Relaxed point defects in BaBi2O4 (C2/c)

Each is one defect in a periodic cell, named by the atoms that it adds and removes. Nearby atoms may have rearranged, and its site needn't be the most stable one. Unless it was free, the lattice is the bulk crystal's, which may come from another functional.

O in place of one Ba atom (Ba7Bi16O33, charge -4), relaxed in r2SCAN:
56
Lattice="-8.9958 -6.2342 0.261 8.9958 -6.2342 -0.261 1.1465 -6.2342 10.926" pbc="T T T"
Bi -1.508 -3.098 0.298
Bi -1.418 -7.477 0.356
O 3 -10.343 0.466
O -2.878 -8.899 0.672
O -0.709 -1.297 0.808
O 0.236 -8.896 1.041
Ba -1.28 -11.215 1.126
O 0.389 -4.201 1.286
O 2.529 -5.772 1.367
Ba -5.087 -9.497 2.064
O 5.358 -5.464 2.113
O -6.623 -7.004 2.206
Bi -5.124 -5.257 2.278
Bi 4.275 -7.222 2.35
Bi 1.256 -5.5 3.065
O 5.683 -10.625 3.161
Bi 0.841 -13.663 3.418
O -0.326 -11.971 3.494
O 2.815 -10.604 3.578
O 2.876 -6.732 3.844
O 2.202 -3.846 3.924
O 5.526 -7.611 4.145
O -4.215 -8.881 4.493
Bi 6.572 -9.382 4.656
Ba -2.475 -11.22 4.762
O -1.36 -8.815 5.033
O 2.125 -13.305 5.123
Bi -2.738 -7.347 5.27
Bi 3.384 -11.349 5.477
Bi -5.608 -9.221 6.015
O 5.184 -9.815 6.163
Ba 3.515 -7.6 6.205
O 2.2 -10.02 6.468
O -4.557 -11.075 6.723
O -1.27 -14.506 6.947
O -3.835 -7.966 7.049
O -1.481 -6.552 7.09
O -1.658 -11.437 7.231
Ba -0.048 -9.119 7.262
Bi -0.178 -13.012 7.832
O 1.381 -6.929 7.819
Bi 0.329 -5.159 8.007
Bi 6.299 -13.123 8.533
Bi -3.336 -11.344 8.561
O -4.245 -13.219 8.732
Ba 6.265 -9.109 8.749
O 7.787 -11.571 9.22
O 0.55 -14.495 9.462
O -1.656 -8.552 9.466
O -1.467 -12.759 9.569
O 1.042 -9.691 9.678
O 1.668 -17.28 9.777
O 4.023 -9.704 10.249
Ba 2.656 -7.32 10.187
Bi 2.607 -15.472 10.326
Bi 2.549 -11.133 10.458

O in place of one Ba atom (Ba7Bi16O33, charge -3, atomic moments summing to 0.9 μB), loosely relaxed in r2SCAN:
56
Lattice="-8.9958 -6.2342 0.261 8.9958 -6.2342 -0.261 1.1465 -6.2342 10.926" pbc="T T T"
Bi -1.417 -7.5 0.274
Bi -1.49 -3.102 0.371
O 3.075 -10.189 0.561
O -2.875 -8.919 0.606
O -0.636 -1.322 0.912
O 0.207 -8.91 1.001
Ba -1.29 -11.228 1.097
O 0.379 -4.212 1.305
O 2.518 -5.754 1.394
Ba -5.056 -9.494 2.057
O 5.372 -5.457 2.095
O -6.523 -6.912 2.226
Bi -5.085 -5.097 2.346
Bi 4.232 -7.172 2.36
Bi 1.227 -5.457 3.087
O -3.202 -4.176 3.101
Bi 0.902 -13.639 3.364
O -0.306 -11.987 3.51
O 2.948 -10.517 3.743
O 2.895 -6.619 3.883
O 2.137 -3.752 3.894
O 5.5 -7.582 4.192
O -4.218 -8.893 4.511
Bi 6.568 -9.328 4.621
Ba -2.505 -11.196 4.747
O 2.102 -13.298 5.121
O -1.356 -8.812 5.066
Bi -2.735 -7.36 5.303
Bi 3.357 -11.377 5.64
Bi -5.602 -9.243 6.038
O 5.167 -9.925 6.059
Ba 3.457 -7.624 6.185
O 2.189 -10.056 6.628
O -4.564 -11.09 6.724
O -1.341 -14.603 6.835
O -3.847 -7.986 7.06
O -1.509 -6.562 7.114
O -1.671 -11.489 7.195
Ba -0.089 -9.141 7.323
Bi -0.213 -13.099 7.717
O 1.358 -6.956 7.824
Bi 0.319 -5.185 8.012
Bi -3.339 -11.418 8.539
Bi 6.28 -13.122 8.574
O -4.276 -13.275 8.685
Ba 6.212 -9.168 8.738
O 7.793 -11.59 9.24
O 0.624 -14.501 9.39
O -1.493 -12.903 9.452
O -1.647 -8.521 9.515
O 1.031 -9.696 9.717
O 1.696 -17.313 9.783
Ba 2.635 -7.371 10.148
Bi 2.594 -15.481 10.304
O 4.019 -9.721 10.262
Bi 2.535 -11.144 10.466

O in place of one Bi atom (Ba8Bi15O33, charge +1, atomic moments summing to 1.7 μB), loosely relaxed in r2SCAN:
56
Lattice="-8.9958 -6.2342 0.261 8.9958 -6.2342 -0.261 1.1465 -6.2342 10.926" pbc="T T T"
Bi -1.366 -7.61 0.139
Bi -1.376 -3.124 0.365
Ba -1.632 -11.447 0.795
O 0.34 -9.399 0.789
O -2.835 -8.917 0.756
O -0.427 -1.38 1.029
O 0.412 -4.251 1.346
O 2.479 -5.894 1.471
O -6.564 -6.852 1.781
Ba -5.066 -9.605 2.048
O 3.41 -9.578 2.034
O 5.295 -5.706 2.107
Bi 4.068 -7.443 2.385
Bi -5.005 -5.367 2.639
Bi 0.872 -13.468 2.904
O -0.283 -11.769 3.076
Bi 1.213 -5.488 3.15
Ba 1.107 -9.586 3.521
O 2.531 -7.174 3.802
O 2.563 -11.957 3.936
O 2.413 -4.025 4.011
O 5.369 -7.809 4.154
O 5.034 -11.084 4.261
O -3.988 -9.08 4.392
Ba -2.402 -11.45 4.716
O -1.035 -9.045 4.914
Bi 6.468 -9.418 4.963
Bi -2.475 -7.585 5.037
Bi 3.587 -11.295 5.894
O 2.198 -9.768 5.96
Bi -5.327 -9.357 5.986
Ba 3.537 -7.397 6.252
O 5.092 -9.749 6.532
O -4.43 -11.102 6.675
O -1.549 -14.379 6.777
O -3.451 -8.195 6.876
O -1.384 -6.578 6.892
O -1.568 -11.45 7.227
Ba 0.004 -9.138 7.374
Bi 0.116 -5.169 7.607
Bi -0.225 -13.133 7.792
O 1.375 -6.766 7.837
Bi 6.32 -13.188 8.376
Bi -3.182 -11.308 8.609
O -4.145 -13.126 8.778
O 7.744 -11.526 8.944
Ba 6.233 -9.101 8.859
O 0.098 -14.802 9.233
O -1.351 -12.61 9.614
O -1.489 -8.381 9.56
O 1.11 -9.736 9.727
Ba 2.727 -7.42 10.023
O 1.919 -17.146 10.063
O 4.039 -9.833 10.263
Bi 2.574 -11.253 10.524
O 2.394 -16.1 10.76

O in place of one Bi atom (Ba8Bi15O33, charge -1), loosely relaxed in r2SCAN:
56
Lattice="-8.9958 -6.2342 0.261 8.9958 -6.2342 -0.261 1.1465 -6.2342 10.926" pbc="T T T"
Bi -1.38 -7.435 0.372
Bi -1.431 -3.053 0.388
O -2.846 -8.84 0.653
Ba -1.52 -11.273 0.88
O 0.102 -8.96 1.132
O -0.482 -1.331 1.096
O 2.645 -10.303 1.329
O 0.507 -4.111 1.4
O 2.581 -5.785 1.468
O -6.58 -7.181 1.819
Ba -4.972 -9.525 2.03
O 5.347 -5.567 2.172
Bi 4.209 -7.283 2.304
Bi -5.21 -5.567 2.484
Bi 0.812 -13.597 2.959
O -0.228 -11.826 3.181
Bi 1.406 -5.345 3.222
Ba 1.144 -9.583 3.482
O 2.643 -7.125 3.757
O 2.505 -12.175 3.907
O 4.51 -10.486 4.011
O 2.706 -3.925 4.027
O 5.502 -7.704 4.193
O -3.607 -9.019 4.417
O -1.221 -9.038 4.588
O -2.371 -8.184 4.613
Ba -2.352 -11.554 4.714
Bi 6.368 -9.449 4.951
Bi 3.515 -11.249 5.765
O 2.035 -9.839 5.995
Bi -4.899 -9.207 6.206
Ba 3.473 -7.428 6.247
O 5.03 -9.745 6.538
O -4.392 -11.159 6.691
O -1.387 -14.574 6.832
O -1.423 -6.499 7.103
O -1.517 -11.478 7.214
Ba -0.287 -8.97 7.287
O -3.331 -8.732 7.57
O 1.344 -6.91 7.72
Bi -0.171 -13.135 7.764
Bi 0.198 -5.183 7.889
Bi 6.303 -13.109 8.465
Bi -3.159 -11.309 8.592
O -4.23 -13.101 8.759
Ba 6.187 -9.062 8.867
O 7.671 -11.398 9.136
O 0.783 -14.408 9.53
O -1.383 -12.866 9.486
O 1.009 -9.732 9.722
O 1.621 -17.336 9.834
O -1.421 -8.191 9.765
Ba 2.617 -7.393 9.992
O 4.036 -9.765 10.265
Bi 2.552 -15.599 10.466
Bi 2.566 -11.162 10.567

O in place of one Bi atom (Ba8Bi15O33, charge -3), loosely relaxed in r2SCAN:
56
Lattice="-8.9958 -6.2342 0.261 8.9958 -6.2342 -0.261 1.1465 -6.2342 10.926" pbc="T T T"
Bi -1.434 -3.202 0.236
Bi -1.377 -7.509 0.502
O -2.853 -8.934 0.74
Ba -1.482 -11.296 0.932
O 0.227 -4.611 1.057
O -0.475 -1.53 1.117
O 2.883 -10.419 1.213
O 0.174 -9.05 1.184
O 2.542 -6.02 1.174
O -6.589 -7.203 1.819
Ba -5.177 -9.65 2.167
O 5.353 -5.514 2.187
Bi 4.41 -7.329 2.347
Bi -5.095 -5.701 2.483
Bi 1.15 -5.798 2.837
Bi 0.822 -13.648 2.99
O -0.165 -11.856 3.144
Ba 1.444 -9.721 3.448
O 1.881 -4.087 3.642
O 2.784 -7.142 3.67
O 2.647 -12.193 3.932
O 4.736 -10.477 3.963
O 5.63 -7.553 4.263
O -4.4 -9.01 4.524
O -0.535 -9.034 4.571
Ba -2.39 -10.925 4.701
Bi 6.55 -9.287 4.987
O -1.781 -8.531 5.176
Bi 3.785 -11.26 5.73
O 2.298 -9.876 6.027
Ba 3.52 -7.379 6.207
Bi -5.314 -9.141 6.304
O 5.198 -9.668 6.533
O -4.523 -11.082 6.723
O -1.29 -14.524 6.972
Ba -0.173 -8.886 7.142
O -1.467 -6.432 7.176
O -1.636 -11.411 7.276
O -3.855 -8.521 7.733
O 1.368 -6.807 7.69
Bi -0.218 -12.974 7.896
Bi 0.159 -5.112 7.91
Bi 6.257 -13.081 8.519
Bi -3.345 -11.166 8.552
O -4.247 -13.058 8.781
Ba 6.208 -8.994 8.959
O 7.691 -11.365 9.217
O 0.866 -14.323 9.629
O 1.059 -9.706 9.577
O -1.358 -12.824 9.66
O -1.481 -8.276 9.658
O 1.627 -17.308 9.833
Ba 2.599 -7.372 9.986
Bi 2.626 -11.252 10.295
O 4 -9.72 10.266
Bi 2.587 -15.582 10.471

O in place of one Bi atom (Ba8Bi15O33, charge -2, atomic moments summing to 0.9 μB), loosely relaxed in r2SCAN:
56
Lattice="-8.9958 -6.2342 0.261 8.9958 -6.2342 -0.261 1.1465 -6.2342 10.926" pbc="T T T"
Bi -1.433 -3.156 0.315
Bi -1.37 -7.505 0.45
O -2.853 -8.905 0.721
Ba -1.504 -11.304 0.893
O 0.161 -9.048 1.143
O -0.498 -1.45 1.136
O 2.819 -10.41 1.23
O 0.328 -4.423 1.18
O 2.541 -5.973 1.277
O -6.614 -7.2 1.848
Ba -5.139 -9.596 2.18
O 5.342 -5.519 2.184
Bi 4.322 -7.303 2.316
Bi -5.132 -5.677 2.484
Bi 0.791 -13.607 3.018
Bi 1.162 -5.67 2.953
O -0.211 -11.794 3.187
Ba 1.413 -9.673 3.4
O 2.732 -7.147 3.704
O 2.034 -4.034 3.77
O 2.582 -12.184 3.926
O 4.613 -10.454 3.964
O 5.602 -7.544 4.251
O -0.719 -8.788 4.426
O -4.089 -9.136 4.516
Ba -2.398 -11.155 4.71
Bi 6.474 -9.305 4.966
O -1.78 -8.207 5.048
Bi 3.673 -11.235 5.737
O 2.157 -9.863 6.007
Ba 3.499 -7.379 6.224
Bi -5.104 -9.15 6.26
O 5.115 -9.673 6.519
O -4.467 -11.119 6.762
O -1.334 -14.56 6.917
O -1.582 -11.455 7.245
Ba -0.206 -8.961 7.244
O -1.438 -6.513 7.155
O -3.571 -8.614 7.645
O 1.349 -6.901 7.709
Bi -0.187 -13.067 7.841
Bi 0.179 -5.17 7.877
Bi 6.278 -13.112 8.509
Bi -3.261 -11.263 8.589
O -4.236 -13.108 8.794
Ba 6.2 -9.057 8.932
O 7.696 -11.38 9.16
O 0.822 -14.41 9.575
O -1.358 -12.867 9.582
O 1.029 -9.719 9.629
O -1.425 -8.239 9.703
O 1.632 -17.351 9.814
Ba 2.604 -7.394 10.011
O 4.012 -9.75 10.276
Bi 2.566 -15.614 10.429
Bi 2.602 -11.235 10.382

Ba in place of one O atom (Ba9Bi16O31, charge +2), loosely relaxed in r2SCAN:
56
Lattice="-8.9958 -6.2342 0.261 8.9958 -6.2342 -0.261 1.1465 -6.2342 10.926" pbc="T T T"
Bi 1.628 -9.156 0.049
Bi -1.389 -3.178 0.279
Bi -1.555 -7.551 0.439
O -2.963 -9.002 0.768
Ba -1.693 -11.4 0.941
O 2.48 -6.293 1.018
O 0.414 -4.502 1.062
O -0.52 -1.482 1.133
O 0.106 -8.767 1.406
O 2.71 -10.16 1.619
O -6.705 -7.138 1.889
Ba -5.312 -9.688 2.135
O 5.161 -5.568 2.196
Bi 4.282 -7.429 2.267
Bi 1.099 -6.034 2.587
Bi -5.281 -5.615 2.63
Bi 0.689 -13.601 3.019
O -0.371 -11.845 3.169
O 2.611 -7.341 3.568
Ba 1.023 -9.688 3.709
O 1.871 -4.454 3.777
O 2.442 -12.157 4.057
O 4.517 -10.525 4.097
O 5.436 -7.56 4.274
O -4.188 -8.959 4.498
Ba -2.499 -11.27 4.693
Bi 6.235 -9.355 4.878
O -1.189 -8.806 5.02
Bi -2.696 -7.435 5.266
Ba 0.166 -4.84 5.572
Bi 3.512 -11.208 5.898
O 2.098 -9.742 6.143
Bi -5.332 -9.306 6.211
Ba 3.427 -7.305 6.172
O 5.045 -9.649 6.552
O -0.981 -14.98 6.805
O -4.365 -11.061 6.757
O -3.788 -8.108 7.043
O -1.501 -11.708 7.115
Ba -0.091 -9.086 7.4
O 1.269 -6.269 7.468
Bi -0.111 -13.303 7.78
Bi 6.65 -12.891 8.323
Bi 0.942 -16.853 8.548
Bi -3.064 -11.497 8.598
O -4.247 -13.171 8.727
O 8.047 -11.222 8.941
Ba 6.16 -9.157 8.902
O -1.445 -13.01 9.424
O 1.119 -9.66 9.618
O -1.299 -8.19 9.589
O 0.679 -14.628 9.677
Ba 2.651 -7.41 10.036
Bi 2.612 -11.245 10.188
O 4.014 -9.762 10.272
O 1.919 -17.286 10.357

Ba in place of one O atom (Ba9Bi16O31, charge +4), loosely relaxed in r2SCAN:
56
Lattice="-8.9958 -6.2342 0.261 8.9958 -6.2342 -0.261 1.1465 -6.2342 10.926" pbc="T T T"
Bi -1.31 -3.239 0.298
Bi -1.201 -7.585 0.545
O -2.716 -8.957 0.731
Ba -1.436 -11.322 0.799
O -0.471 -1.435 0.956
O 0.243 -9.09 1.181
O 0.364 -4.389 1.168
O 2.594 -5.879 1.296
O 2.825 -10.19 1.438
O -6.55 -7.159 1.783
Ba -4.916 -9.629 2.025
Bi 4.369 -7.323 2.328
O 5.459 -5.557 2.343
Bi -5.163 -5.602 2.526
Bi 0.762 -13.622 2.779
Bi 1.269 -5.659 2.924
O -0.2 -11.813 3.041
Ba 1.192 -9.655 3.576
O 2.762 -7.078 3.714
O 2.198 -3.907 3.66
O 2.567 -12.068 3.948
O 4.974 -10.887 4.13
O 5.59 -7.834 4.191
Bi -2.565 -7.455 4.686
Ba -2.049 -11.813 4.768
O -4.397 -8.6 4.866
Bi 6.541 -9.531 4.977
O -1.492 -9.163 5.076
Bi -6.453 -8.857 5.512
Bi 3.669 -11.244 5.833
O 2.306 -9.688 5.975
Ba 3.667 -7.362 6.196
O 5.196 -9.734 6.56
O -2.531 -6.979 6.75
O -1.109 -14.443 6.865
O -5.959 -10.234 6.989
Ba -3.519 -9.429 7.279
Ba 0.116 -8.928 7.32
O -1.801 -11.356 7.65
O 1.471 -6.734 7.594
Bi -0.003 -13.08 7.937
Bi 0.99 -4.769 7.939
Bi 6.426 -12.78 8.605
O -4.092 -13.093 8.82
O 8.005 -11.479 8.793
Ba 6.348 -9.146 8.847
O -1.731 -8.376 9.312
Bi -2.815 -11.678 9.5
O 0.911 -14.381 9.577
O 1.115 -9.729 9.598
O -1.258 -13.031 9.701
O 1.98 -17.295 9.861
Ba 2.73 -7.474 9.962
O 4.157 -9.795 10.256
Bi 2.707 -11.241 10.369
Bi 2.856 -15.546 10.644

Ba in place of one O atom (Ba9Bi16O31, charge -2), loosely relaxed in r2SCAN:
56
Lattice="-8.9958 -6.2342 0.261 8.9958 -6.2342 -0.261 1.1465 -6.2342 10.926" pbc="T T T"
Bi -1.393 -7.566 0.474
Bi -1.252 -3.338 0.58
O -2.798 -9.079 0.659
Ba -1.454 -11.413 0.942
O 0.113 -9.071 1.199
O 2.678 -6.044 1.169
O 0.185 -4.814 1.18
O -0.362 -1.604 1.328
O 2.786 -10.164 1.382
O -6.558 -7.048 1.881
Ba -4.979 -9.492 2.099
O 5.335 -5.505 2.273
Bi 4.508 -7.402 2.362
Bi -5.106 -5.477 2.464
Bi 1.474 -5.575 3.074
Bi 0.93 -13.484 3.17
O -0.284 -11.707 3.254
O 1.727 -3.35 3.42
Ba 1.187 -9.55 3.561
O 2.844 -7.323 3.668
O 2.627 -11.932 3.91
O 4.795 -10.396 3.947
O 5.72 -7.528 4.34
Bi -1.437 -6.81 4.359
O -4.464 -9.387 4.649
Ba -2.476 -11.202 4.82
Bi 6.605 -9.326 4.978
O -1.164 -8.784 5.093
Bi 3.78 -11.134 5.697
Bi -6.246 -9.911 5.688
O 2.286 -9.776 6.04
Ba 3.558 -7.298 6.238
O -1.472 -5.973 6.345
O 5.174 -9.588 6.482
Ba -3.506 -8.113 6.678
O -1.16 -14.811 7.036
O -4.267 -10.721 7.12
O -1.533 -11.619 7.324
Ba 0.072 -9.308 7.413
O 1.227 -7.017 7.709
Bi 0.127 -5.268 7.761
Bi -0.097 -13.223 7.874
O -4.229 -13.23 8.819
Bi -3.138 -11.422 8.781
O -2.094 -8.69 8.781
Ba 6.178 -9.227 8.903
O 7.678 -11.76 9.056
O -1.365 -13.081 9.574
O 0.967 -14.293 9.668
Bi 6.218 -13.289 9.68
O 1.054 -9.659 9.804
O 1.653 -17.361 9.911
Ba 2.626 -7.397 10.07
Bi 2.737 -11.388 10.413
O 3.996 -9.764 10.367
Bi 2.611 -15.633 10.529

Ba in place of one O atom (Ba9Bi16O31, charge -4), loosely relaxed in r2SCAN:
56
Lattice="-8.9958 -6.2342 0.261 8.9958 -6.2342 -0.261 1.1465 -6.2342 10.926" pbc="T T T"
Bi -1.332 -3.288 0.421
Bi -1.383 -7.544 0.545
O -2.832 -9.036 0.625
Ba -1.478 -11.352 0.995
O 0.133 -9.04 1.142
O 0.215 -4.83 1.129
O 2.684 -6.018 1.22
O -0.395 -1.548 1.191
O 2.756 -10.12 1.326
O -6.519 -7.041 1.846
Ba -4.977 -9.474 2.1
Bi 4.362 -7.29 2.264
O 5.321 -5.451 2.316
Bi -5.109 -5.408 2.426
Bi 0.926 -13.489 3.095
Bi 1.316 -5.565 3.066
O -0.284 -11.722 3.286
O 1.678 -3.344 3.44
Ba 1.127 -9.5 3.533
O 2.742 -7.274 3.688
Bi -1.621 -6.981 3.845
O 2.608 -11.924 3.861
O 4.709 -10.301 3.908
O 5.672 -7.507 4.327
O -4.521 -9.419 4.635
Ba -2.479 -11.207 4.84
Bi 6.592 -9.272 4.909
O -1.226 -8.851 4.949
Bi 3.754 -11.115 5.647
Bi -6.293 -9.884 5.711
O 2.281 -9.74 6.018
Ba 3.595 -7.268 6.207
O 5.231 -9.663 6.47
Ba -3.445 -8.115 6.555
O -1.202 -14.65 6.929
O -4.224 -10.678 7.151
O -1.367 -6.843 7.153
O -1.489 -11.459 7.34
Ba 0.033 -9.112 7.363
O 1.458 -6.966 7.772
Bi -0.004 -5.46 7.796
Bi -0.08 -13.154 7.869
O -4.191 -13.218 8.799
Bi -3.091 -11.425 8.814
Ba 6.272 -9.175 8.877
O 7.646 -11.678 9.278
O 0.864 -14.425 9.537
O -1.405 -12.993 9.508
O -1.472 -8.754 9.615
Bi 6.262 -13.293 9.742
O 1.164 -9.766 9.748
O 1.641 -17.431 9.981
Ba 2.669 -7.429 10.06
O 4.07 -9.818 10.319
Bi 2.547 -15.644 10.414
Bi 2.71 -11.372 10.394

Ba in place of one O atom (Ba9Bi16O31, charge +3, atomic moments summing to 0.7 μB), loosely relaxed in r2SCAN:
56
Lattice="-8.9958 -6.2342 0.261 8.9958 -6.2342 -0.261 1.1465 -6.2342 10.926" pbc="T T T"
Bi -1.293 -3.26 0.245
Bi -1.192 -7.569 0.515
O -2.709 -8.932 0.73
Ba -1.449 -11.304 0.812
O -0.489 -1.441 0.934
O 0.414 -4.352 1.133
O 0.265 -9.07 1.168
O 2.63 -5.901 1.268
O 2.839 -10.248 1.418
O -6.547 -7.184 1.815
Ba -4.874 -9.585 2.174
Bi 4.384 -7.323 2.33
O 5.471 -5.556 2.388
Bi -5.141 -5.654 2.581
Bi 0.735 -13.675 2.753
Bi 1.235 -5.733 2.871
O -0.175 -11.845 3.016
Ba 1.178 -9.653 3.586
O 2.748 -7.131 3.689
O 2.143 -4.035 3.667
O 2.554 -12.006 3.963
O 4.976 -10.85 4.138
O 5.568 -7.833 4.198
Bi -2.172 -7.274 4.64
Ba -1.981 -11.875 4.789
O -4.694 -8.574 4.921
Bi 6.527 -9.529 4.992
O -1.482 -9.213 4.999
Bi -6.617 -8.977 5.573
Bi 3.668 -11.262 5.835
O 2.305 -9.701 5.984
Ba 3.619 -7.348 6.194
O 5.2 -9.745 6.588
O -2.397 -7.023 6.763
O -1.161 -14.321 6.858
Ba -3.582 -9.376 7.043
O -6.024 -10.362 7.062
Ba 0.087 -8.917 7.307
O -1.824 -11.3 7.579
O 1.463 -6.764 7.656
Bi -0.024 -13.007 7.951
Bi 0.998 -4.785 7.965
Bi 6.429 -12.816 8.593
O -4.095 -13.075 8.792
O 7.978 -11.483 8.842
Ba 6.385 -9.098 8.866
O -1.71 -8.397 9.342
Bi -2.866 -11.584 9.415
O 0.817 -14.381 9.534
O 1.141 -9.729 9.557
O -1.278 -12.886 9.728
O 1.974 -17.318 9.904
Ba 2.757 -7.487 9.972
O 4.217 -9.76 10.313
Bi 2.785 -11.223 10.372
Bi 2.907 -15.595 10.676

Ba in place of one O atom (Ba9Bi16O31, charge -1, atomic moments summing to 0.7 μB), loosely relaxed in r2SCAN:
56
Lattice="-8.9958 -6.2342 0.261 8.9958 -6.2342 -0.261 1.1465 -6.2342 10.926" pbc="T T T"
Bi -1.4 -7.569 0.435
O -2.79 -9.086 0.649
Bi -1.345 -3.232 0.655
Ba -1.424 -11.403 0.956
O 0.135 -9.062 1.166
O 2.782 -10.189 1.328
O 2.593 -5.789 1.312
O 0.094 -4.75 1.27
O -0.349 -1.552 1.385
O -6.549 -7.066 1.881
Ba -4.984 -9.537 2.077
O 5.379 -5.538 2.247
Bi -5.098 -5.493 2.406
Bi 4.554 -7.423 2.461
Bi 1.372 -5.544 3.067
Bi 0.958 -13.479 3.188
O -0.243 -11.711 3.285
O 1.772 -3.457 3.384
Ba 1.23 -9.553 3.516
O 2.832 -7.227 3.667
O 2.652 -11.904 3.867
O 4.89 -10.474 3.917
O 5.715 -7.546 4.348
Bi -1.597 -6.842 4.343
O -4.43 -9.354 4.653
Ba -2.467 -11.2 4.82
Bi 6.659 -9.364 4.986
O -1.213 -8.728 5.15
Bi 3.807 -11.156 5.657
Bi -6.167 -9.969 5.717
O 2.321 -9.781 5.987
Ba 3.571 -7.331 6.249
O -1.441 -5.816 6.17
O 5.2 -9.62 6.457
Ba -3.549 -8.15 6.793
O -1.157 -14.842 7.049
O -4.287 -10.713 7.134
O -1.552 -11.642 7.298
Ba 0.127 -9.362 7.421
O 1.213 -7.029 7.687
Bi -0.101 -13.241 7.847
Bi 0.183 -5.246 7.813
O -4.234 -13.245 8.82
Bi -3.121 -11.456 8.788
O -2.045 -8.754 8.754
Ba 6.158 -9.254 8.9
O 7.674 -11.799 9.029
O -1.376 -13.087 9.545
O 0.943 -14.325 9.626
O 1.606 -17.354 9.828
Bi 6.371 -13.406 9.763
O 0.99 -9.631 9.885
Ba 2.614 -7.389 10.08
O 3.938 -9.728 10.33
Bi 2.593 -15.633 10.467
Bi 2.614 -11.292 10.483

Ba in place of one O atom (Ba9Bi16O31, charge -3, atomic moments summing to 0.6 μB), loosely relaxed in r2SCAN:
56
Lattice="-8.9958 -6.2342 0.261 8.9958 -6.2342 -0.261 1.1465 -6.2342 10.926" pbc="T T T"
Bi -1.34 -3.288 0.343
Bi -1.391 -7.536 0.523
O -2.816 -9.042 0.65
Ba -1.468 -11.368 0.954
O 0.168 -4.838 1.054
O 0.121 -9.034 1.185
O 2.699 -6.011 1.168
O -0.415 -1.569 1.168
O 2.762 -10.145 1.358
O -6.544 -7.048 1.853
Ba -4.977 -9.486 2.109
Bi 4.391 -7.301 2.29
O 5.334 -5.457 2.31
Bi -5.121 -5.442 2.461
Bi 1.329 -5.579 2.982
Bi 0.898 -13.504 3.084
O -0.286 -11.732 3.248
O 1.717 -3.4 3.39
Ba 1.138 -9.521 3.556
O 2.756 -7.237 3.677
O 2.591 -11.951 3.885
O 4.695 -10.322 3.929
O 5.663 -7.514 4.332
Bi -1.496 -6.815 4.333
O -4.504 -9.402 4.678
Ba -2.473 -11.22 4.834
Bi 6.571 -9.287 4.938
O -1.212 -8.876 5.009
Bi 3.752 -11.149 5.67
Bi -6.308 -9.91 5.688
O 2.276 -9.768 6.032
Ba 3.581 -7.284 6.212
O 5.199 -9.657 6.486
Ba -3.475 -8.21 6.686
O -1.329 -6.619 6.697
O -1.195 -14.694 6.974
O -4.257 -10.704 7.189
Ba 0.055 -9.139 7.345
O -1.515 -11.502 7.366
Bi 0.069 -5.382 7.736
O 1.398 -6.974 7.768
Bi -0.095 -13.159 7.88
O -4.187 -13.248 8.797
Bi -3.117 -11.447 8.84
Ba 6.243 -9.201 8.887
O 7.686 -11.751 9.146
O -1.584 -8.744 9.454
O 0.911 -14.307 9.643
O -1.383 -13.018 9.565
O 1.169 -9.727 9.693
Bi 6.248 -13.272 9.762
O 1.657 -17.37 9.948
Ba 2.664 -7.406 10.059
Bi 2.723 -11.355 10.35
O 4.061 -9.783 10.336
Bi 2.584 -15.619 10.491

Ba in place of one Bi atom (Ba9Bi15O32, charge -1), loosely relaxed in r2SCAN:
56
Lattice="-8.9958 -6.2342 0.261 8.9958 -6.2342 -0.261 1.1465 -6.2342 10.926" pbc="T T T"
Bi -1.391 -3.135 0.38
Bi -1.431 -7.456 0.523
O -2.925 -8.867 0.72
Ba -1.417 -11.18 0.837
O -0.51 -1.38 1.088
O 0.026 -8.779 1.337
O 2.567 -6.007 1.279
O 0.512 -4.27 1.299
O 2.928 -10.247 1.534
O -6.614 -7.121 1.836
Ba -5.09 -9.622 2.005
O 5.367 -5.56 2.106
Bi 4.4 -7.37 2.301
Bi -5.102 -5.633 2.601
Bi 0.805 -13.555 2.976
Bi 1.324 -5.664 3.003
O -0.221 -11.782 3.143
Ba 1.177 -9.597 3.53
O 2.778 -7.207 3.67
O 2.411 -4.136 3.919
O 2.579 -12.211 4.014
O 4.739 -10.602 4.093
O 5.638 -7.663 4.194
O -4.021 -9.006 4.37
Ba -2.397 -11.298 4.666
O -1.07 -8.917 4.916
Bi 6.52 -9.382 5.013
Bi -2.534 -7.5 5.193
Bi 3.645 -11.252 5.829
Bi -5.383 -9.375 5.915
O 2.192 -9.817 6.02
Ba 3.561 -7.421 6.195
O -4.481 -11.109 6.618
O 5.158 -9.713 6.567
O -1.309 -14.524 6.91
O -3.64 -8.191 6.93
O -1.423 -6.692 7.019
O -1.612 -11.419 7.156
Ba -0.009 -9.108 7.355
O 1.413 -6.942 7.658
Bi -0.198 -13.027 7.878
Bi 0.438 -5.135 7.98
Bi 6.361 -13.139 8.468
Bi -3.182 -11.35 8.585
O -4.229 -13.125 8.739
Ba 6.276 -9.031 8.897
O 7.707 -11.519 9.045
O -1.53 -12.629 9.504
O 0.52 -14.334 9.563
O -1.519 -8.431 9.647
O 1.612 -17.385 9.732
O 1.073 -9.728 9.717
Ba 2.654 -7.389 10.001
O 4.056 -9.814 10.182
Ba 2.895 -15.351 10.444
Bi 2.597 -11.224 10.434
